Relaxed point defects in CdMgCu3In3Si4S16 (P-4)

Each is one defect in a periodic cell, named by the atoms that it adds and removes. Nearby atoms may have rearranged, and its site needn't be the most stable one. Unless it was free, the lattice is the bulk crystal's, which may come from another functional.

In in place of one Si atom (Cd4Cu12In13Mg4S64Si15, charge -3), loosely relaxed in r2SCAN:
112
Lattice="11.3301 0 0 0 11.3301 0 0 0 19.4958" pbc="T T T"
Mg 8.5 2.844 0.027
Mg 2.803 2.862 0.011
Cd 5.68 5.657 0.009
Mg 2.805 8.527 0.005
Mg 8.527 8.486 0.012
Cd 11.323 0.047 0.114
S 6.938 1.564 1.394
S 4.301 4.107 1.447
S 1.337 7.233 1.445
S 7.027 7.233 1.446
S 4.345 9.762 1.434
S 1.343 1.643 1.509
S 10.001 4.111 1.463
S 10.019 9.715 1.477
Si 5.619 2.813 2.5
Si 5.69 8.503 2.502
Si 11.323 2.885 2.607
Si 0.013 8.456 2.58
S 9.958 1.52 3.522
S 7.008 4.03 3.532
S 4.333 7.238 3.534
S 4.284 1.601 3.624
S 1.363 9.731 3.628
S 7.023 9.743 3.595
S 10.018 7.231 3.673
S 1.254 4.115 3.776
Cu 8.383 2.651 4.745
Cu 2.936 8.536 4.808
Cu 2.826 2.879 4.92
In 5.679 5.637 4.908
Cu 8.507 8.505 4.863
In 5.665 11.328 4.975
In 11.297 11.325 4.984
In 11.238 5.733 5.366
S 9.545 4.007 6.094
S 7.31 6.991 6.136
S 1.64 1.36 6.222
S 7.25 1.367 6.24
S 1.917 7.028 6.17
S 4.067 9.92 6.21
S 9.661 9.97 6.225
S 4.156 4.232 6.263
Si 8.554 5.556 7.156
Si 2.845 11.294 7.303
Si 2.997 5.664 7.357
Si 8.42 11.291 7.39
S 10.241 6.74 7.658
S 4.263 1.164 8.335
S 1.467 10.064 8.348
S 9.836 1.186 8.432
S 1.584 4.491 8.43
S 7.141 4.585 8.428
S 7.121 10.063 8.432
S 4.327 6.889 8.492
Cu 11.236 5.758 9.491
In 2.89 2.755 9.684
In 8.484 2.888 9.678
In 8.688 8.071 9.736
In 2.836 8.483 9.732
Cu 0.028 11.291 9.702
Cu 5.689 11.285 9.708
Cu 5.706 5.71 9.878
S 1.406 1.309 10.941
S 9.94 4.467 10.858
S 6.876 1.452 11.012
S 4.463 4.152 11.049
S 1.113 7.186 10.957
S 4.446 9.844 11.061
S 10.127 10.002 11.139
S 6.751 6.951 11.48
Si 5.667 2.784 12.145
In 0.019 2.933 12.095
Si 11.326 8.619 12.122
Si 5.552 8.446 12.256
S 9.769 1.528 13.325
S 4.272 1.624 13.288
S 7.02 3.945 13.315
S 10.003 7.364 13.277
S 1.404 9.729 13.309
S 6.959 9.699 13.309
S 1.584 4.305 13.354
S 4.085 7.36 13.386
In 5.654 5.723 14.378
In 11.26 0.014 14.481
In 5.646 0.013 14.575
Cu 2.865 2.909 14.627
In 0.057 5.752 14.563
Cu 8.496 8.528 14.579
Cu 8.469 2.784 14.678
Cu 2.724 8.548 14.741
S 1.579 1.382 15.838
S 7.256 7.015 15.84
S 9.737 4.333 15.856
S 4.128 4.388 15.925
S 9.726 9.964 15.925
S 7.208 1.351 16.003
S 4.041 10.007 15.961
S 1.542 7.102 16.074
Si 8.484 5.665 16.929
Si 2.782 0.054 16.97
Si 2.862 5.71 16.994
Si 8.491 11.311 17.001
S 1.59 4.357 18.049
S 9.737 6.984 18.043
S 9.743 1.31 18.104
S 4.049 1.381 18.053
S 7.255 4.339 18.06
S 4.11 7.028 18.111
S 7.242 9.965 18.08
S 1.544 10.077 18.109
Cd 5.624 11.325 19.427
Cd 11.327 5.668 19.49

In in place of one Si atom (Cd4Cu12In13Mg4S64Si15, charge -1), loosely relaxed in r2SCAN:
112
Lattice="11.3301 0 0 0 11.3301 0 0 0 19.4958" pbc="T T T"
Cd 5.653 0.001 0.003
Cd 5.674 5.664 0.005
Mg 2.823 8.505 0.001
Mg 8.505 8.491 0
S 1.555 1.383 1.331
S 9.774 4.281 1.331
S 6.986 1.592 1.421
S 4.34 4.073 1.422
S 1.308 7.248 1.426
S 10.019 9.747 1.426
S 6.995 7.237 1.465
S 4.334 9.758 1.465
In -0.001 2.832 2.507
Si 5.663 2.832 2.533
Si -0.001 8.498 2.545
Si 5.664 8.498 2.548
S 4.302 7.269 3.645
S 7.027 9.726 3.645
S 9.776 1.413 3.731
S 4.311 1.628 3.669
S 7.016 4.035 3.669
S 1.554 4.248 3.733
S 9.989 7.28 3.676
S 1.34 9.715 3.676
Cu 2.827 8.488 4.947
Cu 8.5 8.505 4.946
In 5.666 0.008 4.967
Cu 8.469 2.788 4.993
Cu 2.858 2.87 4.995
In 0.067 5.688 4.999
In 5.661 5.655 4.966
In 11.261 11.306 5
S 1.616 1.37 6.252
S 9.71 4.296 6.252
S 7.279 7.042 6.269
S 4.049 9.952 6.271
S 7.231 1.359 6.356
S 4.098 4.304 6.356
S 1.636 7.096 6.362
S 9.691 9.898 6.36
Si 2.828 0.006 7.338
Si 8.499 5.659 7.338
Si 2.861 5.694 7.387
Si 8.468 11.299 7.387
S 4.2 1.213 8.447
S 7.127 4.451 8.446
S 9.87 6.867 8.446
S 1.459 10.128 8.448
S 9.856 1.196 8.456
S 1.473 4.467 8.456
S 4.232 6.899 8.491
S 7.096 10.094 8.491
In 2.83 2.832 9.743
In 8.497 2.832 9.741
Cu 0.001 0.004 9.757
Cu 5.642 0.004 9.769
Cu 5.687 5.661 9.769
Cu 11.327 5.66 9.755
In 2.826 8.512 9.752
In 8.502 8.481 9.752
S 1.22 1.458 11.068
S 6.881 1.458 11.062
S 4.446 4.208 11.062
S 10.107 4.207 11.066
S 1.214 7.123 11.061
S 6.894 7.114 11.086
S 4.433 9.88 11.085
S 10.113 9.871 11.061
Si 5.664 2.833 12.142
Si 11.329 2.833 12.143
Si -0.001 8.498 12.142
Si 5.664 8.497 12.142
S 4.288 1.628 13.235
S 9.953 1.619 13.23
S 1.375 4.047 13.23
S 7.04 4.039 13.235
S 4.28 7.275 13.21
S 9.954 7.288 13.232
S 1.374 9.708 13.232
S 7.047 9.719 13.209
In 5.675 0.004 14.518
In 11.328 -0.001 14.533
In 0 5.665 14.533
In 5.652 5.661 14.52
Cu 2.829 8.479 14.538
Cu 8.498 8.517 14.538
Cu 2.825 2.835 14.556
Cu 8.502 2.831 14.556
S 1.619 1.344 15.846
S 7.279 1.352 15.849
S 4.047 4.313 15.848
S 9.709 4.322 15.847
S 7.247 7.052 15.808
S 4.081 9.944 15.807
S 1.605 7.025 15.851
S 9.722 9.971 15.85
Si 8.467 5.698 16.916
Si 2.86 11.298 16.916
Si 2.831 5.673 16.961
Si 8.497 11.323 16.961
S 4.157 1.304 17.935
S 7.171 4.362 17.937
S 9.746 1.312 18.046
S 1.581 4.353 18.045
S 4.094 7 18.038
S 9.733 7.042 17.956
S 1.594 9.953 17.956
S 7.234 9.995 18.038
Mg 2.87 2.775 19.42
Mg 8.457 2.89 19.421
Cd 11.269 5.68 19.46
Cd 0.059 11.316 19.46

In in place of one Mg atom (Cd8Cu24In25Mg7S128Si32, charge +1), relaxed in r2SCAN:
224
Lattice="11.3301 11.3301 0 -11.3301 11.3301 0 0 0 19.4958" pbc="T T T"
In 2.832 2.833 0.001
Cd -0.038 5.725 0.041
Mg -2.833 8.498 0.002
Mg 2.826 8.517 0.006
Mg 8.498 8.498 0
Cd -5.629 11.271 0.041
Cd 0.005 11.332 0.001
Cd 5.663 11.337 0.001
Mg 2.832 14.163 0.001
Cd 0 16.988 0.001
Cd 5.657 16.994 0.001
Mg 2.839 19.809 0.006
S -1.322 4.076 1.446
S -4.344 12.919 1.445
S 1.317 1.524 1.479
S -4.342 7.243 1.454
S 1.346 7.245 1.475
S 7.008 7.237 1.473
S -7.012 9.751 1.476
S -1.324 9.752 1.455
S 4.342 9.754 1.458
S 1.327 12.907 1.458
S 6.996 12.9 1.465
S -1.332 15.425 1.466
S 4.337 15.419 1.458
S -6.983 15.471 1.479
S 1.322 18.572 1.457
S -1.343 21.089 1.473
Si 5.666 8.498 2.546
Si -0.001 14.162 2.544
Si 5.666 14.164 2.544
Si -0.001 19.828 2.546
Si -0.008 2.854 2.569
Si -5.668 8.491 2.551
Si 0.003 8.505 2.551
Si -5.658 14.142 2.568
S -1.345 1.597 3.635
S 1.368 4.071 3.63
S -7.025 7.265 3.644
S -1.358 7.268 3.632
S 4.305 7.265 3.636
S -4.307 9.727 3.632
S 1.36 9.731 3.644
S 7.022 9.723 3.642
S -7.033 12.925 3.631
S -1.363 12.932 3.633
S 4.307 12.936 3.638
S -4.32 15.398 3.635
S 1.358 15.389 3.638
S 7.028 15.394 3.633
S -1.356 18.603 3.642
S 1.36 21.061 3.635
Cu -2.832 2.832 4.93
Cu 2.832 2.833 4.935
Cu -2.833 8.498 4.931
Cu 2.835 8.5 4.935
Cu 8.497 8.498 4.935
Cu -2.834 14.163 4.93
Cu 2.832 14.163 4.934
Cu 2.829 19.825 4.935
In -0.002 5.677 4.979
In 5.659 5.676 4.99
In -5.663 11.318 4.979
In -0.002 11.337 4.975
In 5.663 11.333 4.971
In 0.002 16.992 4.971
In 5.667 16.989 4.975
In 0.006 22.649 4.99
S -1.614 4.284 6.259
S 4.042 4.283 6.265
S -4.044 7.044 6.26
S 1.626 7.045 6.262
S 9.708 9.947 6.269
S -7.292 9.95 6.263
S -1.622 9.951 6.26
S 4.048 9.951 6.265
S -9.708 12.713 6.265
S -4.051 12.712 6.259
S 1.62 12.712 6.265
S 7.291 12.708 6.258
S -1.627 15.617 6.258
S 4.044 15.613 6.265
S -4.043 18.379 6.269
S 1.617 18.375 6.265
Si -2.831 5.665 7.345
Si -2.834 11.331 7.345
Si 2.833 11.331 7.348
Si 2.832 16.995 7.348
Si 2.832 5.664 7.355
Si -8.497 11.332 7.355
Si 8.497 11.331 7.354
Si -2.832 16.995 7.354
S -4.205 4.45 8.432
S 1.456 4.448 8.436
S -1.457 6.88 8.432
S 4.208 6.879 8.437
S -9.873 10.116 8.438
S -4.208 10.116 8.432
S 1.458 10.115 8.435
S 7.123 10.115 8.439
S -7.121 12.548 8.436
S -1.46 12.546 8.432
S 4.207 12.545 8.437
S 9.873 12.548 8.437
S -4.208 15.778 8.437
S 1.458 15.781 8.438
S -1.457 18.211 8.439
S 4.207 18.211 8.434
Cu -0.002 0 9.749
In -2.835 2.832 9.75
In 2.832 2.833 9.749
Cu -5.665 5.664 9.745
Cu -0.001 5.667 9.747
Cu 5.666 5.665 9.749
In -8.497 8.496 9.749
In -2.832 8.498 9.744
In 2.832 8.5 9.749
Cu -5.665 11.329 9.747
Cu 0 11.332 9.745
In 2.833 14.163 9.749
In 8.498 8.498 9.753
Cu 5.663 11.33 9.75
In -2.83 14.163 9.75
Cu 0.001 16.995 9.75
S 1.219 1.454 11.061
S -1.216 4.211 11.06
S -4.448 7.121 11.058
S 1.22 7.12 11.061
S 6.882 7.12 11.065
S -6.885 9.876 11.061
S -1.217 9.875 11.058
S 4.447 9.873 11.065
S -4.449 12.785 11.06
S 1.217 12.786 11.06
S 6.883 12.785 11.063
S -6.885 15.542 11.061
S -1.218 15.54 11.063
S 4.448 15.54 11.06
S 1.218 18.453 11.065
S -1.217 21.206 11.065
Si 0.001 2.832 12.138
Si -5.666 8.497 12.138
Si 0.001 8.498 12.138
Si 5.664 8.496 12.146
Si -5.666 14.164 12.138
Si 0.001 14.163 12.143
Si 5.664 14.163 12.143
Si 0.001 19.829 12.146
S -1.378 1.629 13.235
S 1.38 4.041 13.232
S -7.041 7.294 13.239
S -1.381 7.29 13.229
S 4.286 7.282 13.237
S -4.283 9.706 13.228
S 1.376 9.702 13.239
S 7.041 9.706 13.237
S -7.046 12.955 13.232
S -1.377 12.95 13.233
S 4.285 12.953 13.232
S -4.287 15.368 13.234
S 1.38 15.373 13.232
S 7.042 15.376 13.232
S -1.376 18.62 13.238
S 1.379 21.044 13.237
In -0.011 5.66 14.508
In -5.654 11.336 14.507
In 0.003 11.333 14.527
In 5.659 11.328 14.524
In 11.318 11.329 14.519
In -5.653 16.997 14.519
In 0.006 16.997 14.524
In 5.662 16.993 14.527
Cu -2.836 2.836 14.561
Cu 2.832 2.833 14.561
Cu -8.498 8.498 14.565
Cu -2.833 8.498 14.561
Cu 2.832 8.498 14.565
Cu 8.497 8.498 14.564
Cu -2.83 14.16 14.561
Cu 2.832 14.163 14.561
S -1.599 4.305 15.862
S 4.071 4.296 15.866
S -4.059 7.024 15.856
S 1.595 7.013 15.862
S -7.261 9.983 15.862
S -1.606 9.973 15.856
S 4.064 9.967 15.864
S 9.728 9.971 15.865
S -9.737 12.699 15.866
S -4.067 12.692 15.862
S 1.604 12.691 15.86
S 7.263 12.692 15.854
S -1.599 15.634 15.854
S 4.06 15.635 15.86
S -4.064 18.355 15.865
S 1.6 18.36 15.864
Si -2.832 5.667 16.948
Si 2.853 5.674 16.925
Si -8.518 11.323 16.925
Si -2.833 11.33 16.948
Si 8.49 11.334 16.944
Si -2.826 16.992 16.944
Si 2.833 11.33 16.95
Si 2.832 16.997 16.95
S -4.087 4.344 18.041
S 1.526 4.35 18.018
S -1.573 7.009 18.024
S -4.092 9.988 18.025
S 1.572 10 18.032
S 7.245 10.009 18.044
S -7.191 12.647 18.017
S -1.579 12.653 18.04
S 4.087 12.658 18.038
S 9.75 12.676 18.021
S -4.085 15.651 18.022
S 1.578 15.669 18.039
S -1.58 18.318 18.043
S 4.094 18.327 18.031
S 4.074 6.986 18.052
S -9.739 10.01 18.053
Cd 11.27 11.293 19.457
Mg -2.814 14.169 19.493
Mg 8.479 14.157 19.492
Cd -5.607 17.033 19.457

Cd in place of one Cu atom (Cd9Cu23In24Mg8S128Si32, charge +1), relaxed in r2SCAN:
224
Lattice="11.3301 11.3301 0 -11.3301 11.3301 0 0 0 19.4958" pbc="T T T"
Mg 8.497 8.497 -0.002
S -1.387 4.097 1.408
S 1.314 7.248 1.446
S -6.981 9.746 1.448
S -4.28 12.896 1.408
S 1.309 1.6 1.473
S -4.331 7.228 1.454
S 6.988 7.238 1.462
S -1.336 9.766 1.454
S 4.328 9.761 1.454
S 1.329 12.903 1.458
S 6.987 12.901 1.458
S -6.978 15.393 1.474
S -1.323 15.422 1.459
S 4.335 15.421 1.458
S 1.335 18.562 1.453
S -1.325 21.085 1.462
Si -0.069 2.851 2.487
Si -5.662 8.481 2.533
Si -0.004 8.512 2.532
Si 5.66 8.509 2.528
Si -5.598 14.142 2.488
Si 0.004 14.162 2.541
Si 5.66 14.162 2.541
Si 0.004 19.814 2.528
S 1.239 4.22 3.517
S -6.905 12.774 3.52
S -1.38 1.639 3.643
S -7.024 7.266 3.637
S -1.382 7.287 3.624
S 4.295 7.27 3.621
S -4.285 9.707 3.624
S 1.358 9.727 3.636
S 7.018 9.725 3.636
S -1.356 12.927 3.634
S 4.299 12.934 3.635
S -4.286 15.355 3.643
S 1.366 15.39 3.635
S 7.021 15.396 3.633
S -1.354 18.599 3.637
S 1.368 21.054 3.62
Cd 2.83 2.831 4.911
Cu -2.833 8.497 4.947
Cu 2.845 8.517 4.925
Cu 8.497 8.497 4.922
In 11.25 11.262 4.901
Cu -2.811 14.149 4.948
Cu 2.832 14.162 4.936
Cu 8.474 14.175 4.947
In -5.587 17.06 4.902
Cu 2.818 19.807 4.925
In -0.072 5.75 5.039
In -5.594 11.243 5.041
In 0.006 11.336 4.97
In 5.658 11.336 4.963
In 0.006 16.987 4.963
In 5.659 16.987 4.971
S -1.627 4.281 6.281
S -4.044 7.032 6.265
S 1.656 7.054 6.26
S -7.324 9.938 6.26
S 9.689 9.936 6.277
S -1.622 9.961 6.266
S 4.049 9.957 6.269
S -4.039 12.712 6.283
S 1.623 12.71 6.268
S 7.283 12.702 6.268
S -1.619 15.622 6.269
S 4.041 15.614 6.268
S -4.026 18.388 6.277
S 1.614 18.366 6.269
S 4.191 4.39 6.374
S -9.859 12.602 6.376
Si -2.846 5.661 7.374
Si 2.847 5.72 7.411
Si -8.515 11.273 7.412
Si -2.82 11.332 7.375
Si 2.834 11.333 7.359
Si 8.483 11.327 7.37
Si -2.819 16.998 7.37
Si 2.831 16.991 7.36
S -4.216 4.436 8.446
S 1.477 4.448 8.425
S -1.458 6.88 8.438
S -4.207 10.113 8.439
S 1.453 10.114 8.437
S 7.111 10.102 8.445
S -7.144 12.545 8.425
S 4.21 12.549 8.441
S -1.449 12.557 8.446
S 1.454 15.775 8.441
S -1.447 18.222 8.445
S 4.212 18.21 8.437
S 4.213 6.932 8.483
S -9.879 10.06 8.485
S 9.863 12.538 8.452
S -4.198 15.786 8.452
Cu 0.004 5.662 9.743
Cu -5.67 11.332 9.743
In 2.832 2.831 9.79
Cu 5.67 5.674 9.759
In -2.833 8.496 9.763
In 2.816 8.537 9.8
In 8.497 8.497 9.767
Cu 0.002 11.331 9.753
Cu 5.664 11.332 9.754
In -2.828 14.166 9.77
In 2.832 14.162 9.759
In 8.493 14.158 9.77
Cu 0 16.993 9.753
Cu 5.662 16.993 9.753
In 2.849 19.785 9.802
Cu -0.007 22.65 9.759
S 1.209 1.451 11.065
S -1.208 4.206 11.057
S -4.45 7.121 11.064
S 1.212 7.119 11.065
S 6.881 7.126 11.075
S -6.877 9.875 11.065
S -1.215 9.872 11.063
S 4.456 9.888 11.086
S -4.457 12.787 11.057
S 1.216 12.786 11.068
S 6.879 12.784 11.071
S -6.875 15.542 11.064
S -1.214 15.539 11.071
S 4.448 15.537 11.067
S 1.208 18.435 11.087
S -1.218 21.197 11.075
Si -0.004 2.832 12.157
Si -5.66 8.5 12.155
Si -0.005 8.493 12.155
Si 5.667 8.501 12.166
Si -5.662 14.162 12.156
Si 0.002 14.162 12.157
Si 5.663 14.162 12.157
Si -0.003 19.823 12.166
S -1.382 1.619 13.237
S 1.379 4.044 13.235
S -7.043 7.289 13.233
S -1.386 7.279 13.231
S 4.284 7.284 13.238
S -4.28 9.716 13.231
S 1.378 9.706 13.233
S 7.049 9.713 13.244
S -7.045 12.95 13.235
S -1.382 12.948 13.234
S 4.284 12.95 13.239
S -4.284 15.375 13.236
S 1.38 15.375 13.239
S 7.046 15.376 13.234
S -1.385 18.611 13.245
S 1.381 21.04 13.238
In -0.002 5.667 14.532
In 5.665 5.665 14.534
In -5.664 11.327 14.532
In 0.004 11.332 14.528
In 5.663 11.332 14.535
In 11.329 11.329 14.534
In 0.001 16.992 14.535
In 5.661 16.992 14.528
Cu 2.832 2.832 14.564
Cu -8.497 8.496 14.565
Cu -2.833 8.497 14.557
Cu 2.831 8.498 14.565
Cu 8.497 8.497 14.57
Cu -2.831 14.163 14.564
Cu 2.832 14.162 14.564
Cu 8.495 14.162 14.565
S -4.067 7.029 15.849
S -1.599 9.965 15.849
S -1.605 4.305 15.86
S 4.06 4.303 15.864
S 1.604 7.024 15.863
S -7.27 9.97 15.863
S 4.062 9.968 15.863
S 9.731 9.964 15.866
S -9.726 12.691 15.864
S -4.06 12.689 15.86
S 1.604 12.691 15.859
S 7.271 12.687 15.864
S -1.607 15.637 15.865
S 4.06 15.634 15.859
S -4.067 18.36 15.866
S 1.602 18.356 15.863
Si -2.841 5.669 16.94
Si -2.824 11.326 16.94
Si 2.831 11.33 16.95
Si 2.833 16.994 16.95
Si 2.83 5.663 16.954
Si -8.496 11.332 16.954
Si 8.5 11.325 16.952
Si -2.836 17 16.952
S -4.111 4.342 18.013
S 1.572 4.336 18.045
S -1.584 6.999 18.024
S 4.086 6.988 18.046
S -9.751 10.006 18.046
S -4.082 9.995 18.025
S 1.572 10 18.032
S 7.241 10 18.041
S -7.237 12.659 18.044
S -1.554 12.653 18.013
S 4.089 12.661 18.033
S 9.759 12.657 18.034
S -4.095 15.668 18.035
S 1.576 15.663 18.034
S -1.577 18.325 18.04
S 4.092 18.325 18.031
Mg 2.832 2.832 19.483
Cd -0.013 5.679 19.472
Cd 5.666 5.668 19.488
Mg -8.492 8.491 19.488
Mg -2.833 8.497 19.49
Mg 2.826 8.503 19.488
Cd -5.655 11.315 19.473
Cd 0.004 11.332 19.488
Cd 5.659 11.333 19.484
Cd 11.326 11.324 19.487
Mg 8.452 14.146 19.451
Mg -2.789 14.177 19.452
Mg 2.832 14.162 19.493
Cd 0.003 16.991 19.483
Cd 5.658 16.993 19.488

Cu in place of one Cd atom (Cd7Cu25In24Mg8S128Si32, charge -1), relaxed in r2SCAN:
224
Lattice="11.3301 11.3301 0 -11.3301 11.3301 0 0 0 19.4958" pbc="T T T"
Cu 0 0 0.001
Cd -0.015 5.631 0.017
Cd 5.664 5.665 0.02
Mg -2.833 8.491 -0.001
Mg 2.839 8.497 0.003
Mg 8.568 8.572 0.038
Cd -0.001 11.33 0.001
Mg -8.568 14.088 0.037
Mg -2.839 14.164 0.002
Mg 2.834 14.169 -0.001
Cd 0.014 17.029 0.018
S 1.177 1.477 1.337
S -1.176 21.183 1.338
S 1.323 7.239 1.448
S 7.008 7.266 1.439
S -6.993 9.744 1.443
S 6.994 12.915 1.442
S -7.008 15.394 1.439
S -1.323 15.422 1.449
S -1.364 4.089 1.474
S -4.335 7.231 1.454
S -1.329 9.753 1.456
S 4.34 9.764 1.454
S -4.34 12.896 1.454
S 1.329 12.907 1.455
S 4.335 15.429 1.455
S 1.364 18.571 1.473
Si -0.015 2.771 2.48
Si -5.668 8.493 2.528
Si 0.001 8.493 2.537
Si 5.677 8.507 2.53
Si -5.676 14.153 2.53
Si 0 14.167 2.537
Si 5.669 14.167 2.528
Si 0.017 19.889 2.48
S -1.383 1.599 3.641
S 1.354 4.012 3.585
S -7.022 7.271 3.639
S -1.353 7.267 3.638
S 4.315 7.278 3.627
S -4.306 9.719 3.629
S 1.36 9.725 3.631
S 7.036 9.74 3.622
S -7.035 12.92 3.623
S -1.359 12.935 3.631
S 4.308 12.942 3.63
S -4.314 15.383 3.626
S 1.354 15.393 3.637
S 7.024 15.389 3.638
S -1.352 18.649 3.585
S 1.385 21.061 3.641
In 0.001 0 4.927
Cu -2.833 2.832 4.938
Cu 2.823 2.824 4.915
In 0.016 5.623 4.919
Cu -8.497 8.498 4.938
Cu -2.833 8.495 4.93
Cu 2.833 8.495 4.929
Cu 8.507 8.506 4.915
Cu -2.833 14.165 4.928
Cu 2.832 14.166 4.93
In -0.015 17.037 4.918
In -5.664 5.665 4.959
In 5.666 5.665 4.954
In -5.669 11.324 4.953
In 0.001 11.33 4.958
In 5.67 11.335 4.953
S 4.039 4.284 6.245
S 1.616 7.024 6.237
S -1.616 15.636 6.237
S -4.038 18.377 6.245
S -1.618 4.29 6.259
S -4.044 7.042 6.263
S -7.279 9.95 6.269
S -1.621 9.952 6.259
S 4.045 9.956 6.254
S 9.713 9.959 6.256
S -9.712 12.701 6.256
S -4.045 12.704 6.254
S 1.622 12.708 6.259
S 7.28 12.71 6.269
S 4.044 15.618 6.263
S 1.619 18.37 6.259
Si -2.826 5.668 7.346
Si 2.83 5.66 7.336
Si -8.499 11.331 7.343
Si -2.833 11.33 7.345
Si 2.834 11.33 7.346
Si 8.5 11.33 7.343
Si -2.829 17.001 7.336
Si 2.826 16.993 7.346
S 1.458 4.448 8.434
S -4.202 4.454 8.438
S -1.455 6.887 8.438
S 4.204 6.877 8.426
S -9.872 10.113 8.435
S -4.206 10.114 8.436
S 1.458 10.113 8.432
S 7.125 10.115 8.436
S -7.124 12.546 8.435
S -1.457 12.548 8.432
S 4.207 12.547 8.435
S 9.873 12.547 8.434
S -4.203 15.784 8.427
S 1.457 15.774 8.439
S -1.457 18.213 8.433
S 4.203 18.207 8.438
Cu 0 0 9.748
In -2.83 2.831 9.749
In 2.832 2.831 9.748
Cu 0 5.664 9.747
Cu 5.665 5.665 9.744
In -8.499 8.499 9.749
In 2.835 8.495 9.743
In 8.499 8.499 9.748
Cu -5.666 11.33 9.748
Cu 0 11.33 9.748
Cu 5.666 11.331 9.748
In -2.834 14.165 9.743
Cu 0 16.996 9.748
Cu -5.665 5.665 9.752
In -2.835 8.496 9.753
In 2.836 14.164 9.753
S 1.217 1.458 11.061
S -1.214 4.205 11.061
S -4.454 7.127 11.07
S 1.216 7.124 11.061
S 6.877 7.128 11.058
S -6.881 9.872 11.063
S -1.217 9.873 11.064
S 4.444 9.874 11.058
S -4.443 12.786 11.058
S 1.217 12.788 11.064
S 6.882 12.788 11.063
S -6.876 15.532 11.058
S -1.215 15.536 11.061
S 4.455 15.533 11.07
S 1.215 18.455 11.061
S -1.216 21.202 11.061
Si 0 2.83 12.153
Si -5.67 8.501 12.161
Si 0 8.497 12.151
Si 5.663 8.504 12.151
Si -5.662 14.156 12.151
Si 0.001 14.163 12.151
Si 5.671 14.159 12.161
Si 0.001 19.83 12.153
S -1.371 1.617 13.241
S 1.381 4.051 13.227
S -1.374 7.285 13.243
S 4.288 7.286 13.234
S 1.378 9.71 13.238
S 7.041 9.712 13.238
S -7.04 12.948 13.238
S -1.377 12.952 13.238
S -4.287 15.375 13.233
S 1.375 15.376 13.242
S -1.38 18.61 13.228
S 1.372 21.044 13.24
S -7.047 7.291 13.252
S -4.306 9.715 13.259
S 4.307 12.946 13.26
S 7.048 15.369 13.252
In -5.665 5.665 14.543
In 0.006 5.661 14.544
In 5.666 5.665 14.538
In 0.001 11.33 14.539
In -0.005 17 14.544
In 0 0 14.571
Cu -2.824 2.823 14.581
Cu 2.832 2.833 14.558
Cu -8.507 8.507 14.58
Cu -2.835 8.498 14.567
Cu 2.835 8.498 14.566
Cu 8.498 8.497 14.558
In -5.706 11.314 14.579
In 5.707 11.346 14.579
Cu -2.836 14.163 14.566
Cu 2.835 14.163 14.567
S -1.59 4.295 15.874
S 4.058 4.308 15.858
S -4.052 7.015 15.87
S 1.612 7.023 15.867
S 9.731 9.946 15.856
S -7.318 9.977 15.912
S -1.605 9.971 15.866
S 4.063 9.976 15.86
S -9.73 12.715 15.856
S -4.063 12.684 15.86
S 1.606 12.69 15.866
S 7.319 12.683 15.912
S -1.612 15.638 15.867
S 4.053 15.646 15.87
S -4.058 18.353 15.858
S 1.59 18.365 15.874
Si -2.823 5.654 16.967
Si 2.837 5.662 16.969
Si -8.558 11.347 17.017
Si -2.836 11.33 16.96
Si 2.837 11.33 16.961
Si 8.559 11.314 17.017
Si -2.837 16.999 16.97
Si 2.823 17.007 16.967
S -1.566 6.99 18.043
S 4.1 6.996 18.042
S -4.091 10.008 18.049
S 1.577 10.002 18.042
S 7.242 9.966 18.024
S -7.241 12.695 18.023
S -1.576 12.66 18.041
S 4.092 12.653 18.049
S -4.099 15.666 18.043
S 1.567 15.671 18.044
S -4.063 4.323 18.059
S 1.586 4.337 18.055
S -1.585 18.324 18.055
S 4.064 18.339 18.057
S -9.852 10.154 18.16
S 9.853 12.506 18.159
Mg -2.757 2.762 19.46
Cd -5.666 5.665 19.478
Cd -5.7 11.345 19.481
Cd 5.698 11.315 19.481
Mg 2.758 19.898 19.46
